Relaxed structures: P63/mmc GaSe(0001) on P-3m1 MgBe2N2(0001)

4 cells of GaSe(0001) on 7 of MgBe2N2(0001), with [1-210] along [5-4-10]; the film is strained by +3.4% and +3.4% in the plane and −1.8% along its normal. The learned potential PET-MAD placed the film on the substrate, for up to three pairs of terminations. DFT then relaxed up to 6 Å on each side of the interface, with the rest of the substrate held and the rest of the film rigid, and the same atoms of each slab alone.

The interface (56 Be, 24 Ga, 28 Mg, 56 N and 24 Se atoms), relaxed in r2SCAN+rVV10:
188
Lattice="-1.4686 7.6311 0 -5.8744 -5.0874 0 0 0 56" pbc="T T F"
Be -5.872 -1.695 6.942
Be -2.935 -1.695 6.942
Be -4.403 0.849 6.942
Be -1.466 0.849 6.942
Be -5.872 3.392 6.942
Be -2.935 3.392 6.942
Be -1.466 5.936 6.942
N -5.872 -3.391 7.29
N -4.404 -0.847 7.29
N -1.466 -0.847 7.29
N -5.872 1.697 7.29
N -2.935 1.696 7.29
N -4.404 4.24 7.29
N -1.466 4.24 7.29
Mg -4.4 -2.542 8.736
Mg -5.869 0.002 8.736
Mg -2.932 0.002 8.736
Mg -7.338 2.545 8.736
Mg -4.4 2.545 8.736
Mg -1.463 2.545 8.736
Mg -2.932 5.089 8.736
N -5.87 -1.695 10.138
N -2.933 -1.695 10.138
N -4.402 0.849 10.138
N -1.465 0.849 10.138
N -5.87 3.393 10.138
N -2.933 3.393 10.138
N -1.465 5.936 10.138
Be -5.872 -3.39 10.61
Be -4.403 -0.846 10.61
Be -1.466 -0.846 10.61
Be -5.872 1.697 10.61
Be -2.934 1.697 10.61
Be -4.403 4.241 10.61
Be -1.466 4.241 10.61
Be -5.874 -1.696 11.901
Be -2.937 -1.696 11.901
Be -4.406 0.848 11.901
Be -1.469 0.848 11.901
Be -5.874 3.392 11.901
Be -2.937 3.392 11.901
Be -1.469 5.935 11.901
N -5.874 -3.392 12.381
N -4.406 -0.848 12.381
N -1.469 -0.848 12.381
N -5.874 1.696 12.381
N -2.937 1.696 12.381
N -4.406 4.239 12.381
N -1.469 4.239 12.381
Mg -4.406 -2.544 13.777
Mg -5.874 0 13.777
Mg -2.937 0 13.777
Mg 0 0 13.777
Mg -4.406 2.544 13.777
Mg -1.469 2.544 13.777
Mg -2.937 5.087 13.777
N -5.874 -1.696 15.174
N -2.937 -1.696 15.174
N -4.406 0.848 15.174
N -1.469 0.848 15.174
N -5.874 3.392 15.174
N -2.937 3.392 15.174
N -1.469 5.935 15.174
Be -5.874 -3.392 15.654
Be -4.406 -0.848 15.654
Be -1.469 -0.848 15.654
Be -5.874 1.696 15.654
Be -2.937 1.696 15.654
Be -4.406 4.239 15.654
Be -1.469 4.239 15.654
Be -5.874 -1.696 16.955
Be -2.937 -1.696 16.955
Be -4.406 0.848 16.955
Be -1.469 0.848 16.955
Be -5.874 3.392 16.955
Be -2.937 3.392 16.955
Be -1.469 5.935 16.955
N -5.874 -3.392 17.434
N -4.406 -0.848 17.434
N -1.469 -0.848 17.434
N -5.874 1.696 17.434
N -2.937 1.696 17.434
N -4.406 4.239 17.434
N -1.469 4.239 17.434
Mg -4.406 -2.544 18.831
Mg -5.874 0 18.831
Mg -2.937 0 18.831
Mg 0 0 18.831
Mg -4.406 2.544 18.831
Mg -1.469 2.544 18.831
Mg -2.937 5.087 18.831
N -5.874 -1.696 20.227
N -2.937 -1.696 20.227
N -4.406 0.848 20.227
N -1.469 0.848 20.227
N -5.874 3.392 20.227
N -2.937 3.392 20.227
N -1.469 5.935 20.227
Be -5.874 -3.392 20.707
Be -4.406 -0.848 20.707
Be -1.469 -0.848 20.707
Be -5.874 1.696 20.707
Be -2.937 1.696 20.707
Be -4.406 4.239 20.707
Be -1.469 4.239 20.707
Be -5.874 -1.695 22.002
Be -2.938 -1.695 22.002
Be -4.405 0.849 22.002
Be -1.468 0.847 22.002
Be -5.874 3.392 22.003
Be -2.937 3.391 22.002
Be -1.469 5.935 22.002
N -5.874 -3.392 22.479
N -4.405 -0.847 22.478
N -1.469 -0.848 22.478
N -5.874 1.696 22.48
N -2.937 1.695 22.478
N -4.407 4.24 22.479
N -1.469 4.24 22.474
Mg -4.406 -2.544 23.886
Mg -5.875 0.003 23.879
Mg -2.937 0 23.881
Mg -7.342 2.543 23.888
Mg -4.406 2.544 23.888
Mg -1.466 2.543 23.878
Mg -2.939 5.086 23.879
N -5.874 -1.688 25.313
N -2.938 -1.697 25.337
N -4.406 0.849 25.337
N -1.465 0.848 25.335
N -5.873 3.392 25.346
N -2.931 3.387 25.314
N -1.475 5.932 25.319
Be -5.873 -3.385 25.691
Be -4.407 -0.845 25.676
Be -1.471 -0.85 25.678
Be -5.879 1.693 25.697
Be -2.933 1.695 25.677
Be -4.401 4.237 25.693
Be -1.469 4.239 25.66
Se -5.789 -2.493 28.737
Se -2.85 0.067 28.736
Se -6.504 1.345 28.732
Se -3.597 3.895 28.736
Ga -3.589 -2.049 29.842
Ga -0.647 0.484 29.84
Ga -4.312 1.767 29.84
Ga -1.38 4.308 29.823
Ga -3.586 -2.05 32.274
Ga -0.646 0.488 32.273
Ga -4.315 1.765 32.272
Ga -1.38 4.308 32.265
Se -5.786 -2.476 33.367
Se -2.849 0.068 33.367
Se -6.52 1.34 33.367
Se -3.583 3.883 33.367
Se -3.588 -2.051 36.59
Se -0.651 0.493 36.59
Se -4.322 1.765 36.59
Se -1.385 4.309 36.59
Ga -5.79 -2.475 37.694
Ga -2.853 0.069 37.694
Ga -6.525 1.341 37.694
Ga -3.588 3.885 37.694
Ga -5.788 -2.477 40.133
Ga -2.851 0.066 40.133
Ga -6.522 1.338 40.133
Ga -3.585 3.882 40.133
Se -3.585 -2.053 41.239
Se -0.648 0.49 41.239
Se -4.319 1.762 41.239
Se -1.382 4.306 41.239
Se -5.787 -2.474 44.463
Se -2.849 0.07 44.463
Se -6.521 1.342 44.463
Se -3.584 3.886 44.463
Ga -3.583 -2.049 45.568
Ga -0.645 0.494 45.568
Ga -4.317 1.766 45.568
Ga -1.38 4.31 45.568
Ga -3.587 -2.055 48.014
Ga -0.65 0.489 48.014
Ga -4.321 1.761 48.014
Ga -1.384 4.304 48.014
Se -5.79 -2.477 49.121
Se -2.852 0.066 49.121
Se -6.524 1.338 49.121
Se -3.587 3.882 49.121

The strained slab of P63/mmc GaSe(0001) alone (24 Ga and 24 Se atoms), relaxed in r2SCAN+rVV10:
48
Lattice="-1.4686 7.6311 0 -5.8744 -5.0874 0 0 0 33.6" pbc="T T F"
Se -5.783 -2.474 6.595
Se -2.845 0.069 6.595
Se -6.517 1.341 6.595
Se -3.58 3.885 6.595
Ga -3.581 -2.05 7.702
Ga -0.644 0.493 7.702
Ga -4.315 1.765 7.702
Ga -1.378 4.309 7.702
Ga -3.58 -2.046 10.147
Ga -0.643 0.497 10.147
Ga -4.314 1.769 10.147
Ga -1.377 4.313 10.147
Se -5.783 -2.47 11.252
Se -2.846 0.074 11.252
Se -6.517 1.345 11.252
Se -3.58 3.889 11.252
Se -3.585 -2.045 14.475
Se -0.648 0.499 14.475
Se -4.319 1.771 14.475
Se -1.382 4.314 14.475
Ga -5.788 -2.469 15.579
Ga -2.85 0.075 15.579
Ga -6.522 1.347 15.579
Ga -3.585 3.89 15.579
Ga -5.785 -2.472 18.018
Ga -2.848 0.072 18.018
Ga -6.519 1.344 18.018
Ga -3.582 3.888 18.018
Se -3.582 -2.047 19.124
Se -0.645 0.496 19.124
Se -4.316 1.768 19.124
Se -1.379 4.312 19.124
Se -5.784 -2.468 22.348
Se -2.846 0.076 22.348
Se -6.518 1.348 22.348
Se -3.581 3.892 22.348
Ga -3.58 -2.043 23.453
Ga -0.643 0.5 23.453
Ga -4.314 1.772 23.453
Ga -1.377 4.316 23.453
Ga -3.584 -2.049 25.898
Ga -0.647 0.495 25.898
Ga -4.318 1.766 25.898
Ga -1.381 4.31 25.898
Se -5.787 -2.472 27.005
Se -2.85 0.072 27.005
Se -6.521 1.344 27.005
Se -3.584 3.888 27.005
